Relaxed structures from a DFT study of these cases:
- an O vacancy with added NH near the interface of amorphous HfO2 on amorphous In2O3
- an O vacancy near the interface of amorphous HfO2 on amorphous In2O3

They can include metastable forms and reference structures, such as a clean host or a free molecule. Learned potentials proposed many of the starting structures, and made any amorphous part.

A periodic cell (HHf40In52NO157, charge +3, net moment 1 μB), relaxed in r2SCAN:
251
Lattice="11 0 0 0 11 0 0 0 26.2338" pbc="T T T"
Hf 7.717 8.113 0.205
Hf 5.602 5.458 0.301
O 9.526 7.147 0.268
O 5.814 9.451 0.251
O 10.959 4.563 0.383
O 1.03 0.832 0.55
In 1.799 5.659 0.547
O 3.894 6.408 0.474
In 9.811 0.213 0.663
O 7.701 0.875 0.749
O 2.689 3.664 0.96
O 2.757 9.694 1.086
In 4.241 8.269 1.324
In 5.691 0.336 1.38
In 0.724 2.893 1.377
O 3.754 1.276 1.567
O 6.496 7.135 1.568
O 8.658 9.362 1.621
In 10.75 8.319 1.85
O 9.87 1.992 1.902
In 7.887 2.868 2.027
O 1.551 7.242 2.019
O 5.577 4.589 2.079
In 2.094 0.162 2.433
O 6.072 2.007 2.636
In 4.177 3.069 2.662
O 0.962 4.745 2.857
O 0.187 10.172 3.015
O 8.172 4.704 3.133
O 5.589 10.19 3.228
O 1.319 1.958 3.277
O 4.299 7.471 3.335
In 7.484 9.27 3.287
In 6.308 6.047 3.42
In 10.116 5.368 3.548
In 2.365 6.437 3.726
O 10.042 7.474 3.686
In 10.253 1.49 3.949
O 8.221 2.019 4.078
O 3.486 4.537 4.109
O 7.128 7.648 4.418
O 2.651 10.583 4.489
In 6.306 0.978 4.576
O 4.298 2.031 4.627
In 1.583 3.606 4.6
In 4.227 9.074 4.773
O 10.411 3.482 4.854
O 7.891 10.473 4.915
In 0.76 9.579 4.976
O 2.237 8.059 5.182
In 8.121 3.757 5.275
O 6.308 5.111 5.367
O 1.294 5.607 5.5
In 8.901 7.583 5.548
O 9.183 5.563 5.635
O 10.72 0.486 5.694
In 4.748 3.743 5.788
In 3.186 0.894 6.119
O 5.077 10.727 6.119
O 6.654 2.493 6.181
O 1.832 2.614 6.43
O 10.344 8.889 6.434
O 4.578 7.961 6.59
In 8.991 10.57 6.636
In 10.764 4.854 6.806
In 2.596 6.761 6.892
In 5.957 6.394 7.12
O 7.553 7.949 7.119
O 4.109 5.235 7.185
In 0.323 1.637 7.54
O 4.202 2.356 7.454
O 9.8 3.158 7.644
O 1.887 10.958 7.639
In 5.691 9.435 7.788
In 6.042 1.488 7.899
O 7.405 10.845 8.032
O 1.471 5.052 8.105
O 10.12 0.127 8.389
In 2.912 3.655 8.448
O 9.799 6.015 8.424
O 1.589 7.737 8.428
In 0.448 9.434 8.536
O 7.195 5.234 8.569
O 4.715 0 9.03
In 8.189 7.276 9.016
O 5.906 7.774 9.05
O 1.501 2.205 9.37
In 8.995 4.007 9.396
In 0.568 6.237 9.527
In 2.714 0.437 9.629
O 9.652 8.789 9.603
O 6.545 2.385 9.691
In 8.653 10.927 9.935
O 4.043 4.274 10.047
In 6.068 4.429 10.126
O 1.417 10.017 10.429
O 9.392 1.969 10.587
O 10.644 4.62 10.565
O 6.772 10.136 10.823
In 5.573 0.885 10.894
In 0.396 2.728 11.141
O 7.891 7.38 11.142
In 5.73 8.084 11.077
O 7.879 4.363 11.299
O 3.609 1.288 11.389
O 0.589 7.107 11.408
O 3.618 7.497 11.396
O 5.712 5.94 11.634
In 3.637 5.438 11.733
In 9.733 8.245 11.702
O 1.906 4.264 11.927
In 2.004 8.667 11.886
O 9.181 10.306 11.926
In 8.357 2.658 12.406
O 6.76 1.33 12.517
In 0.133 5.402 12.7
In 7.55 5.948 12.732
O 0.954 1.444 12.827
In 2.991 2.492 13.023
O 10.265 3.556 13.015
O 5.964 8.856 13.05
In 7.366 10.424 13.113
O 4.319 4.128 13.35
O 9.443 6.769 13.326
O 0.232 8.922 13.284
In 10.521 10.873 13.368
O 3.138 9.207 13.567
O 9.225 1.455 14.011
O 7.253 3.563 14.251
O 1.611 3.651 14.412
O 6.427 6.157 14.539
O 8.826 9.362 14.539
O 3.732 1.202 14.602
O 0.756 6.355 14.563
Hf 4.826 8.456 14.587
Hf 0.078 2.462 14.669
In 2.375 10.607 14.878
Hf 5.465 4.28 14.958
Hf 10.348 7.925 15.011
H 1.863 8.142 14.974
O 6.915 0.347 15.128
N 3.715 6.689 15.114
O 0.498 0.362 15.218
Hf 2.178 5.205 15.514
Hf 7.981 2.164 15.626
O 9.71 3.53 15.707
O 1.388 8.627 15.669
O 6.439 8.551 15.782
O 4.058 9.81 15.959
O 3.622 3.876 16.082
O 9.138 6.439 16.139
Hf 4.994 0.702 16.201
O 5.952 2.6 16.301
O 3.334 6.956 16.404
Hf 8.087 10.011 16.432
Hf 7.162 6.817 16.491
O 9.185 0.766 16.582
O 0.914 2.288 16.668
O 5.76 5.322 16.785
O 10.039 9.17 16.767
Hf 9.418 4.676 17.304
O 1.457 4.914 17.309
Hf 0.093 0.663 17.469
O 8.077 3.174 17.52
O 6.298 10.739 17.47
O 3.618 1.109 17.606
Hf 2.585 3.031 17.707
Hf 2.238 8.329 17.656
O 7.838 8.316 17.787
O 1.498 10.21 17.88
Hf 6.304 3.933 18.091
O 0.545 7.397 18.113
O 7.705 5.586 18.264
O 4.451 3.329 18.602
Hf 9.857 8.585 18.789
O 8.522 10.335 18.77
O 10.527 4.391 18.875
O 1.517 1.589 19.015
O 10.091 1.514 19.054
Hf 6.577 9.67 19.115
O 2.955 6.559 19.161
O 3.285 9.08 19.215
Hf 2.974 0.132 19.428
Hf 1.107 5.749 19.395
O 5.827 7.827 19.352
O 2.166 3.907 19.602
O 9.078 7.164 19.913
O 5.021 10.762 19.898
O 6.156 4.433 20.11
Hf 0.237 2.862 20.169
Hf 7.165 6.381 20.231
O 10.512 9.843 20.215
Hf 8.949 0.551 20.434
Hf 4.01 7.579 20.471
O 7.227 1.768 20.589
Hf 4.144 3.56 20.568
O 0.53 7.345 20.654
O 3.646 1.639 20.833
O 7.231 10.199 21.029
O 0.301 4.843 21.198
O 1.938 10.684 21.209
O 8.452 5.092 21.278
O 9.592 2.43 21.36
O 5.46 6.602 21.459
Hf 5.681 0.722 21.585
Hf 0.843 9.043 21.718
Hf 7.483 3.451 21.844
O 3.234 4.738 21.902
Hf 9.913 6.476 21.862
O 1.108 2.41 21.988
O 7.791 7.544 21.978
O 2.796 8.002 21.995
O 5.402 2.79 22.156
O 9.353 0.066 22.37
O 10.014 8.47 22.622
O 4.266 10.864 22.716
Hf 2.491 1.01 22.817
Hf 8.064 9.51 22.881
Hf 1.343 4.385 23.02
O 6.459 4.762 23.161
O 0.667 6.408 23.195
Hf 10.241 1.724 23.314
Hf 6.476 6.782 23.373
O 6.8 0.296 23.482
O 8.235 2.768 23.539
Hf 4.446 4.387 23.606
O 6.162 8.812 23.609
O 0.827 0.547 23.837
O 2.997 2.809 23.758
O 1.167 8.995 23.793
O 9.23 6.235 23.887
O 4.562 6.423 23.935
O 10.784 3.601 23.998
Hf 2.621 7.28 23.995
O 2.528 5.193 24.477
Hf 5.027 10.262 24.538
Hf 10.477 7.833 24.685
O 3.15 0.421 24.842
O 8.582 8.968 24.777
O 3.516 8.888 24.914
O 9.35 1.074 25.031
Hf 7.427 1.746 25.113
In 9.39 4.684 25.287
O 6.914 6.527 25.373
O 4.99 3.85 25.478
Hf 1.758 10.1 25.524
O 5.485 1.097 25.557
O 1.276 7.323 25.586
In 3.541 2.234 25.851
O 7.81 3.59 26.184
O 10.872 9.48 26.207

A periodic cell (HHf40In52NO157), relaxed in r2SCAN:
251
Lattice="11 0 0 0 11 0 0 0 26.2338" pbc="T T T"
O 10.883 9.496 0.019
Hf 7.717 8.151 0.209
Hf 5.574 5.489 0.327
O 9.524 7.147 0.259
O 5.845 9.476 0.252
O 10.991 4.591 0.426
O 3.893 6.468 0.54
In 9.838 0.241 0.623
O 1.073 0.835 0.573
In 1.81 5.715 0.584
O 7.733 0.881 0.746
O 2.724 3.691 0.999
O 2.805 9.675 1.12
In 5.732 0.351 1.389
In 0.771 2.919 1.419
In 4.339 8.302 1.436
O 3.785 1.28 1.596
O 6.508 7.206 1.655
O 8.675 9.344 1.662
O 9.913 1.992 1.88
In 10.726 8.333 1.905
In 7.934 2.866 2.043
O 5.579 4.617 2.106
O 1.512 7.257 2.097
In 2.133 0.152 2.45
O 6.102 2.025 2.639
In 4.189 3.076 2.702
O 1.026 4.762 2.906
O 8.245 4.709 3.071
O 0.21 10.185 3.082
O 5.634 10.15 3.205
O 1.383 1.955 3.29
In 7.494 9.157 3.324
O 4.27 7.484 3.409
In 6.48 5.943 3.463
In 10.157 5.331 3.615
O 10.006 7.447 3.728
In 2.366 6.437 3.802
In 10.298 1.408 3.9
O 8.259 1.968 4.076
O 3.506 4.511 4.189
O 7.151 7.573 4.519
O 2.706 10.544 4.484
In 6.351 0.932 4.553
O 4.356 1.996 4.642
O 10.427 3.407 4.737
In 1.571 3.605 4.672
In 4.261 9.029 4.865
O 7.914 10.41 4.923
In 0.828 9.594 5.054
O 2.264 8.037 5.301
O 6.42 5.001 5.419
In 8.309 3.577 5.477
O 1.276 5.584 5.583
In 8.963 7.511 5.645
O 10.728 0.464 5.686
O 9.25 5.482 5.693
In 4.806 3.702 5.82
In 3.221 0.862 6.108
O 5.13 10.674 6.134
O 6.702 2.381 6.197
O 1.847 2.541 6.435
O 10.385 8.877 6.462
In 9.013 10.543 6.644
O 4.65 7.887 6.654
In 2.648 6.712 7.007
In 10.767 4.937 7.052
In 6.051 6.301 7.164
O 7.614 7.869 7.201
O 4.202 5.169 7.262
O 9.655 3.078 7.41
In 0.344 1.571 7.524
O 4.224 2.309 7.468
O 1.894 10.856 7.542
In 6.022 1.327 7.833
In 5.79 9.276 7.878
O 1.602 5.009 8.142
O 7.436 10.742 8.057
O 10.133 6.496 8.32
O 10.149 0.07 8.386
In 3 3.594 8.563
O 7.31 5.101 8.593
O 1.741 7.694 8.598
In 0.347 9.207 8.556
O 4.735 10.884 8.943
In 8.295 7.129 9.111
O 6 7.574 9.121
In 8.708 3.439 9.321
O 1.545 2.123 9.358
In 2.679 0.274 9.506
O 6.647 2.322 9.578
In 0.751 6.049 9.731
O 9.572 8.835 9.717
O 10.474 4.336 9.909
In 8.655 10.771 9.989
O 4.052 4.114 10.244
In 6.04 4.439 10.175
O 1.322 9.984 10.409
O 9.365 1.762 10.63
In 5.638 0.704 10.786
O 6.732 9.918 10.78
In 0.383 2.899 11.067
O 7.981 7.25 11.228
O 3.629 7.409 11.188
In 5.731 7.94 11.181
O 3.648 0.868 11.286
O 7.86 4.208 11.257
O 0.491 7.181 11.446
O 1.681 4.739 11.511
O 5.79 5.838 11.743
In 2.068 8.599 11.747
In 9.712 8.273 11.848
In 3.687 5.411 12.055
O 9.021 10.292 12.088
In 8.264 2.538 12.404
O 6.702 1.145 12.467
O 1.047 1.674 12.747
In 7.745 5.769 12.75
O 10.217 3.678 12.823
In 3.183 2.038 12.9
In 0.251 5.512 12.922
O 4.448 3.575 13.102
In 10.547 0.073 13.241
O 5.768 8.717 13.179
In 7.178 10.247 13.249
O 0.142 9.099 13.33
O 9.571 6.761 13.461
O 2.953 8.932 13.607
O 9.273 1.577 14.003
O 7.185 3.476 14.108
N 4.047 6.038 14.172
H 1.587 7.567 14.313
O 1.332 4.224 14.372
O 1.045 6.775 14.52
O 3.671 0.938 14.564
Hf 0.081 2.707 14.615
O 6.88 5.987 14.609
Hf 4.491 8.034 14.701
O 8.642 9.247 14.732
Hf 5.368 4.369 14.761
In 2.212 10.428 14.844
O 0.497 0.591 15.113
O 6.874 0.369 15.15
Hf 10.331 8.142 15.169
Hf 2.524 5.496 15.534
Hf 7.901 2.252 15.6
O 9.623 3.673 15.636
O 1.124 8.888 15.777
O 3.565 3.814 15.92
O 6.097 8.384 15.876
O 3.787 9.794 16.144
Hf 4.893 0.632 16.21
O 5.891 2.61 16.272
O 9.322 6.585 16.302
Hf 7.153 6.854 16.43
O 3.294 7.233 16.363
Hf 8.04 10.137 16.521
O 9.11 0.882 16.584
O 0.851 2.485 16.609
O 5.681 5.383 16.687
O 10.019 9.463 16.912
Hf 9.385 4.764 17.302
Hf 0.057 0.791 17.401
O 1.747 5.089 17.404
Hf 2.265 8.578 17.411
O 8.021 3.26 17.474
O 6.21 10.72 17.484
O 3.635 1.205 17.636
Hf 2.534 3.147 17.671
O 7.838 8.398 17.758
O 1.484 10.455 17.919
Hf 6.214 4.011 17.981
O 7.644 5.643 18.229
O 0.644 7.528 18.162
O 4.372 3.486 18.556
O 10.595 4.47 18.801
Hf 9.901 8.635 18.804
O 8.445 10.421 18.817
O 10.067 1.572 19.048
O 1.478 1.711 18.96
Hf 6.549 9.687 19.138
O 3.154 9.066 19.235
Hf 2.904 0.184 19.385
Hf 1.204 5.85 19.377
O 5.831 7.849 19.384
O 3.147 6.277 19.604
O 2.114 3.914 19.667
O 9.063 7.193 19.898
O 4.952 10.747 19.912
Hf 0.224 2.949 20.149
O 6.133 4.479 20.074
Hf 7.144 6.407 20.208
O 10.471 9.896 20.253
Hf 8.929 0.609 20.434
Hf 4.081 3.697 20.529
Hf 4.025 7.683 20.53
O 7.196 1.803 20.601
O 0.518 7.42 20.684
O 3.657 1.727 20.789
O 7.172 10.244 21.067
O 0.273 4.92 21.204
O 1.91 10.772 21.218
O 9.569 2.497 21.35
O 8.421 5.142 21.294
Hf 5.612 0.791 21.539
O 5.485 6.652 21.519
Hf 0.842 9.108 21.736
Hf 7.445 3.494 21.833
Hf 9.899 6.537 21.843
O 1.078 2.478 22.01
O 3.189 4.733 22.001
O 7.803 7.604 21.987
O 2.789 8.072 22.065
O 5.367 2.866 22.152
O 9.324 0.127 22.379
O 10.014 8.53 22.648
O 4.252 10.93 22.732
Hf 2.464 1.07 22.833
Hf 8.046 9.562 22.885
Hf 1.312 4.452 23.039
O 6.465 4.779 23.213
O 0.636 6.458 23.243
Hf 10.229 1.793 23.291
Hf 6.507 6.798 23.38
O 6.783 0.322 23.522
O 8.204 2.771 23.513
Hf 4.442 4.402 23.624
O 6.168 8.829 23.645
O 0.809 0.602 23.832
O 2.993 2.825 23.827
O 1.161 9.041 23.825
O 9.189 6.288 23.893
O 10.747 3.66 24.024
O 4.577 6.435 23.985
Hf 2.636 7.313 24.019
O 2.502 5.234 24.524
Hf 5.037 10.306 24.536
Hf 10.48 7.873 24.686
O 8.591 9.022 24.803
O 3.142 0.428 24.872
O 3.537 8.914 24.916
O 9.36 1.122 25.023
Hf 7.436 1.776 25.106
In 9.403 4.772 25.345
O 6.898 6.559 25.429
O 4.984 3.884 25.518
O 5.489 1.133 25.585
O 1.293 7.392 25.622
Hf 1.795 10.08 25.568
In 3.545 2.243 25.882
O 7.845 3.605 26.193

A periodic cell (HHf40In52NO157), relaxed in r2SCAN:
251
Lattice="11 0 0 0 11 0 0 0 26.2338" pbc="T T T"
O 10.878 9.499 0.013
Hf 7.712 8.15 0.211
Hf 5.567 5.498 0.327
O 9.52 7.157 0.263
O 5.836 9.48 0.255
O 10.988 4.584 0.406
O 3.882 6.47 0.53
In 9.835 0.243 0.632
O 1.062 0.841 0.571
In 1.802 5.71 0.572
O 7.729 0.88 0.747
O 2.716 3.691 0.994
O 2.79 9.682 1.117
In 5.725 0.354 1.39
In 0.758 2.923 1.419
In 4.322 8.305 1.428
O 3.776 1.281 1.594
O 6.49 7.202 1.645
O 8.658 9.343 1.669
O 9.899 1.996 1.891
In 10.712 8.329 1.899
In 7.921 2.873 2.043
O 5.569 4.618 2.104
O 1.499 7.251 2.081
In 2.117 0.156 2.452
O 6.092 2.027 2.641
In 4.18 3.076 2.699
O 1.002 4.755 2.897
O 8.245 4.732 3.024
O 0.189 10.19 3.063
O 5.612 10.164 3.216
O 1.365 1.956 3.291
In 7.475 9.175 3.333
O 4.246 7.498 3.401
In 6.486 5.939 3.456
In 10.142 5.338 3.618
O 10.022 7.461 3.747
In 2.349 6.438 3.788
In 10.278 1.427 3.914
O 8.237 1.994 4.09
O 3.49 4.51 4.177
O 7.149 7.574 4.505
O 2.665 10.553 4.499
In 6.325 0.943 4.568
O 4.333 1.992 4.648
In 1.563 3.605 4.665
O 10.418 3.417 4.764
In 4.219 9.038 4.86
O 7.88 10.429 4.936
In 0.776 9.58 5.031
O 2.225 8.041 5.281
O 6.403 4.998 5.417
In 8.283 3.572 5.513
O 1.255 5.585 5.563
O 10.7 0.464 5.69
O 9.213 5.484 5.669
In 8.944 7.514 5.659
In 4.786 3.702 5.818
In 3.187 0.859 6.133
O 6.675 2.372 6.225
O 5.081 10.671 6.161
O 1.821 2.551 6.442
O 10.351 8.89 6.468
O 4.601 7.896 6.647
In 8.976 10.546 6.661
In 10.739 4.928 7.014
In 2.603 6.721 6.992
O 4.156 5.18 7.232
In 6.002 6.318 7.16
O 7.564 7.877 7.19
O 9.61 3.089 7.416
In 0.311 1.58 7.529
O 4.196 2.319 7.47
O 1.868 10.885 7.602
In 5.987 1.35 7.885
In 5.714 9.309 7.883
O 1.547 5.014 8.133
O 7.39 10.749 8.077
O 10.06 6.459 8.289
O 10.106 0.097 8.394
In 2.944 3.598 8.531
O 7.26 5.125 8.605
O 1.674 7.687 8.568
In 0.366 9.272 8.573
O 4.693 10.927 9.012
In 8.254 7.155 9.09
O 5.938 7.616 9.116
In 8.669 3.47 9.33
O 1.487 2.153 9.357
In 2.648 0.335 9.597
O 6.608 2.361 9.615
In 0.67 6.062 9.705
O 9.559 8.844 9.688
O 10.419 4.349 9.955
In 8.613 10.785 9.995
O 4.024 4.192 10.168
In 6.018 4.463 10.201
O 1.331 9.978 10.435
O 9.316 1.791 10.628
O 6.673 9.971 10.834
In 5.57 0.776 10.872
In 0.329 2.877 11.08
O 7.93 7.289 11.19
O 3.557 7.44 11.207
In 5.665 7.992 11.169
O 3.594 1.123 11.328
O 7.819 4.238 11.304
O 1.627 4.705 11.496
O 0.477 7.147 11.451
O 5.723 5.893 11.753
In 9.703 8.264 11.807
In 3.587 5.406 11.913
In 2.005 8.616 11.867
O 9.039 10.279 12.055
In 8.272 2.558 12.43
O 6.729 1.155 12.5
O 0.963 1.601 12.745
In 7.709 5.839 12.73
O 10.22 3.689 12.869
In 3.05 2.237 13.025
In 0.246 5.51 12.963
O 4.477 3.684 13.104
O 5.815 8.668 13.197
In 7.202 10.231 13.226
O 0.215 9.052 13.288
In 10.488 10.992 13.333
O 9.526 6.793 13.409
H 4.914 6.257 13.54
O 3.128 9.204 13.522
O 9.281 1.568 14.019
N 4.052 6.174 14.089
O 7.202 3.419 14.165
O 1.603 3.97 14.219
O 3.66 1.059 14.626
Hf 0.131 2.682 14.596
O 6.803 5.94 14.587
O 8.752 9.307 14.661
Hf 5.418 4.255 14.822
O 0.816 6.463 14.753
Hf 4.486 8.243 14.766
In 2.232 10.498 14.842
O 0.489 0.581 15.149
Hf 10.458 8.039 15.125
O 6.899 0.359 15.152
Hf 2.499 5.551 15.502
Hf 7.958 2.201 15.626
O 9.685 3.65 15.646
O 1.211 8.871 15.716
O 6.205 8.442 15.823
O 3.604 3.861 15.923
O 3.848 9.815 16.113
Hf 4.934 0.668 16.215
O 5.912 2.613 16.281
O 9.241 6.55 16.269
O 3.347 7.245 16.343
Hf 7.154 6.833 16.428
Hf 8.079 10.064 16.474
O 9.144 0.824 16.6
O 0.898 2.486 16.604
O 5.709 5.36 16.706
O 10.04 9.353 16.883
Hf 9.405 4.759 17.282
Hf 0.093 0.807 17.404
O 1.778 5.1 17.352
Hf 2.248 8.553 17.402
O 8.051 3.248 17.477
O 6.249 10.729 17.48
O 3.667 1.205 17.646
Hf 2.573 3.166 17.645
O 7.83 8.376 17.766
O 1.513 10.45 17.878
Hf 6.258 4.008 18.018
O 0.653 7.507 18.137
O 7.658 5.634 18.246
O 4.405 3.481 18.557
O 10.627 4.475 18.777
Hf 9.901 8.635 18.802
O 8.488 10.387 18.817
O 10.079 1.582 19.042
O 1.497 1.705 18.956
Hf 6.575 9.687 19.122
O 3.16 9.069 19.21
Hf 2.925 0.181 19.377
Hf 1.214 5.85 19.369
O 5.836 7.853 19.377
O 2.135 3.922 19.638
O 3.152 6.297 19.576
O 9.071 7.195 19.904
O 4.966 10.731 19.914
Hf 0.242 2.949 20.137
O 6.145 4.481 20.093
Hf 7.152 6.415 20.214
O 10.505 9.903 20.243
Hf 8.948 0.605 20.427
Hf 4.095 3.684 20.527
Hf 4.032 7.694 20.516
O 7.21 1.804 20.59
O 0.527 7.421 20.663
O 3.672 1.719 20.782
O 7.192 10.247 21.057
O 0.288 4.919 21.188
O 1.93 10.767 21.214
O 9.586 2.495 21.345
O 8.435 5.141 21.294
Hf 5.63 0.783 21.536
O 5.486 6.663 21.514
Hf 0.853 9.107 21.727
Hf 7.456 3.494 21.831
Hf 9.909 6.535 21.838
O 1.096 2.478 21.995
O 3.201 4.731 21.987
O 7.806 7.602 21.989
O 2.795 8.075 22.055
O 5.379 2.858 22.151
O 9.335 0.125 22.373
O 10.02 8.529 22.638
O 4.262 10.934 22.731
Hf 2.474 1.069 22.825
Hf 8.052 9.562 22.881
Hf 1.323 4.451 23.026
O 6.469 4.785 23.203
O 0.649 6.46 23.221
Hf 10.236 1.79 23.288
Hf 6.501 6.804 23.379
O 6.791 0.322 23.515
O 8.213 2.772 23.513
Hf 4.448 4.403 23.619
O 6.167 8.834 23.639
O 0.818 0.603 23.827
O 3 2.827 23.818
O 1.161 9.042 23.82
O 9.205 6.287 23.893
O 10.756 3.66 24.007
O 4.575 6.438 23.98
Hf 2.635 7.315 24.012
O 2.505 5.234 24.513
Hf 5.036 10.308 24.536
Hf 10.478 7.876 24.683
O 8.587 9.018 24.799
O 3.144 0.433 24.87
O 3.533 8.918 24.914
O 9.365 1.119 25.022
Hf 7.44 1.771 25.104
In 9.4 4.757 25.328
O 6.897 6.558 25.424
O 4.982 3.89 25.514
O 5.49 1.135 25.582
O 1.286 7.384 25.61
Hf 1.788 10.09 25.561
In 3.544 2.248 25.878
O 7.844 3.597 26.184

A periodic cell (HHf40In52NO157), relaxed in r2SCAN:
251
Lattice="11 0 0 0 11 0 0 0 26.2338" pbc="T T T"
O 10.889 9.495 0.012
Hf 7.722 8.143 0.213
Hf 5.559 5.5 0.321
O 9.53 7.158 0.272
O 5.845 9.478 0.255
O 10.989 4.581 0.407
O 3.877 6.474 0.532
In 9.843 0.236 0.637
O 1.068 0.841 0.569
In 1.8 5.708 0.592
O 7.736 0.873 0.749
O 2.72 3.69 0.995
O 2.797 9.683 1.116
In 5.729 0.355 1.388
In 0.762 2.918 1.413
In 4.327 8.307 1.431
O 3.781 1.283 1.593
O 6.487 7.207 1.646
O 8.664 9.342 1.671
O 9.903 1.995 1.889
In 10.715 8.331 1.902
In 7.926 2.872 2.041
O 5.567 4.622 2.099
O 1.503 7.261 2.091
In 2.121 0.158 2.448
O 6.094 2.031 2.639
In 4.181 3.081 2.698
O 1.006 4.765 2.893
O 8.242 4.73 3.031
O 0.191 10.195 3.063
O 5.612 10.167 3.215
O 1.369 1.962 3.288
In 7.473 9.177 3.33
O 4.246 7.504 3.408
In 6.483 5.942 3.453
In 10.142 5.344 3.617
In 2.349 6.448 3.8
O 10.021 7.465 3.75
In 10.283 1.433 3.912
O 8.24 1.992 4.09
O 3.49 4.518 4.18
O 7.147 7.576 4.504
O 2.668 10.558 4.494
In 6.325 0.95 4.565
O 4.336 2.001 4.647
In 1.561 3.615 4.662
O 10.416 3.426 4.755
In 4.221 9.046 4.863
O 7.874 10.428 4.938
In 0.778 9.592 5.034
O 2.225 8.051 5.297
O 6.398 5.005 5.415
In 8.281 3.58 5.504
O 1.252 5.596 5.566
O 10.698 0.468 5.688
O 9.212 5.49 5.673
In 8.941 7.52 5.657
In 4.78 3.713 5.822
In 3.184 0.872 6.124
O 6.673 2.38 6.221
O 5.081 10.681 6.16
O 1.814 2.549 6.429
O 10.351 8.896 6.472
O 4.603 7.905 6.652
In 8.972 10.559 6.659
In 10.735 4.937 7.02
In 2.604 6.733 7.006
O 4.163 5.192 7.246
In 6.009 6.328 7.153
O 7.568 7.885 7.192
O 9.607 3.095 7.411
In 0.313 1.587 7.527
O 4.189 2.332 7.474
O 1.867 10.884 7.588
In 5.983 1.357 7.879
In 5.72 9.318 7.879
O 1.556 5.021 8.122
O 7.391 10.761 8.081
O 10.063 6.473 8.302
O 10.106 0.102 8.391
In 2.966 3.623 8.561
O 7.257 5.138 8.597
O 1.68 7.701 8.602
In 0.33 9.258 8.556
O 4.702 10.935 9.01
In 8.244 7.16 9.104
O 5.948 7.641 9.125
In 8.662 3.473 9.326
O 1.504 2.16 9.354
In 2.654 0.336 9.566
O 6.597 2.373 9.61
In 0.68 6.04 9.709
O 9.534 8.855 9.701
O 10.433 4.332 9.93
In 8.61 10.8 10
O 4.011 4.204 10.22
In 6.004 4.484 10.194
O 1.287 10.02 10.416
O 9.311 1.795 10.626
In 5.571 0.808 10.877
O 6.675 10.003 10.865
In 0.345 2.886 11.073
O 7.892 7.3 11.219
O 3.58 7.484 11.221
In 5.68 8.01 11.185
O 3.58 1.027 11.346
O 7.824 4.262 11.278
O 0.418 7.15 11.425
O 1.647 4.749 11.505
O 5.731 5.905 11.734
In 1.955 8.584 11.723
In 9.651 8.263 11.83
In 3.643 5.444 12.046
O 9.018 10.292 12.076
In 8.273 2.601 12.424
O 6.715 1.218 12.517
O 0.969 1.599 12.722
In 7.657 5.816 12.778
O 10.226 3.677 12.85
In 0.225 5.505 12.944
In 3.053 2.204 13.008
O 4.52 3.584 13.072
O 5.667 8.822 13.207
In 7.179 10.284 13.232
In 10.525 0.009 13.278
O 0.179 9.037 13.269
O 9.491 6.766 13.418
O 2.861 8.812 13.707
O 9.268 1.573 13.999
N 3.968 6.027 14.149
O 7.249 3.639 14.169
O 1.577 3.941 14.222
H 2.147 8.34 14.204
O 3.683 0.985 14.575
Hf 0.117 2.66 14.601
O 6.649 6.215 14.569
O 0.802 6.491 14.7
O 8.714 9.262 14.694
Hf 5.318 4.406 14.758
Hf 4.658 7.947 14.772
In 2.272 10.521 15.002
O 6.915 0.367 15.144
O 0.483 0.552 15.116
Hf 10.42 8.038 15.118
Hf 2.436 5.511 15.484
Hf 7.937 2.259 15.586
O 9.705 3.666 15.642
O 1.215 8.82 15.696
O 3.597 3.845 15.933
O 6.213 8.448 15.947
O 3.903 9.75 16.081
Hf 4.976 0.633 16.199
O 5.93 2.588 16.268
O 9.271 6.544 16.272
O 3.347 7.186 16.375
Hf 7.204 6.847 16.477
Hf 8.101 10.102 16.49
O 9.137 0.874 16.577
O 0.9 2.435 16.601
O 5.746 5.367 16.699
O 10.082 9.429 16.899
Hf 9.428 4.743 17.3
Hf 0.075 0.768 17.408
O 1.744 5.057 17.393
Hf 2.282 8.51 17.405
O 8.066 3.249 17.459
O 6.278 10.738 17.491
O 3.69 1.178 17.622
Hf 2.577 3.143 17.642
O 7.901 8.381 17.788
O 1.576 10.448 17.792
Hf 6.256 3.987 17.984
O 0.663 7.495 18.138
O 7.686 5.619 18.254
O 4.41 3.463 18.549
O 10.62 4.446 18.811
Hf 9.926 8.623 18.803
O 8.5 10.402 18.819
O 10.089 1.566 19.046
O 1.506 1.667 18.958
Hf 6.596 9.673 19.126
O 3.156 9.045 19.212
Hf 2.944 0.162 19.356
Hf 1.232 5.819 19.373
O 5.86 7.834 19.368
O 3.17 6.273 19.583
O 2.148 3.887 19.652
O 9.089 7.185 19.912
O 4.978 10.7 19.911
Hf 0.26 2.922 20.144
O 6.16 4.46 20.079
Hf 7.169 6.393 20.217
O 10.534 9.894 20.231
Hf 8.956 0.598 20.434
Hf 4.113 3.668 20.521
Hf 4.051 7.674 20.518
O 7.221 1.788 20.596
O 0.544 7.404 20.665
O 3.699 1.698 20.767
O 7.205 10.23 21.058
O 0.308 4.9 21.197
O 1.952 10.748 21.21
O 8.449 5.125 21.299
O 9.6 2.478 21.351
Hf 5.636 0.767 21.532
O 5.502 6.645 21.514
Hf 0.875 9.089 21.726
Hf 7.467 3.478 21.833
Hf 9.927 6.521 21.839
O 1.109 2.454 22.002
O 3.217 4.712 21.987
O 7.82 7.588 21.993
O 2.816 8.054 22.058
O 5.391 2.842 22.151
O 9.35 0.106 22.375
O 10.036 8.515 22.637
O 4.276 10.919 22.731
Hf 2.487 1.05 22.824
Hf 8.065 9.546 22.883
Hf 1.339 4.434 23.03
O 6.483 4.769 23.205
O 0.66 6.444 23.227
Hf 10.25 1.771 23.292
Hf 6.52 6.789 23.384
O 6.804 0.307 23.516
O 8.229 2.76 23.515
Hf 4.461 4.388 23.617
O 6.179 8.819 23.642
O 0.833 0.581 23.831
O 3.011 2.812 23.818
O 1.177 9.024 23.82
O 9.214 6.275 23.896
O 10.772 3.639 24.011
O 4.594 6.422 23.99
Hf 2.648 7.3 24.019
O 2.521 5.22 24.511
Hf 5.049 10.295 24.538
Hf 10.49 7.862 24.686
O 8.598 9.005 24.799
O 3.158 0.422 24.87
O 3.544 8.907 24.918
O 9.376 1.101 25.022
Hf 7.451 1.756 25.103
In 9.408 4.735 25.319
O 6.91 6.547 25.43
O 4.989 3.882 25.518
O 5.499 1.129 25.579
O 1.294 7.371 25.614
Hf 1.797 10.083 25.556
In 3.55 2.242 25.878
O 7.857 3.58 26.181
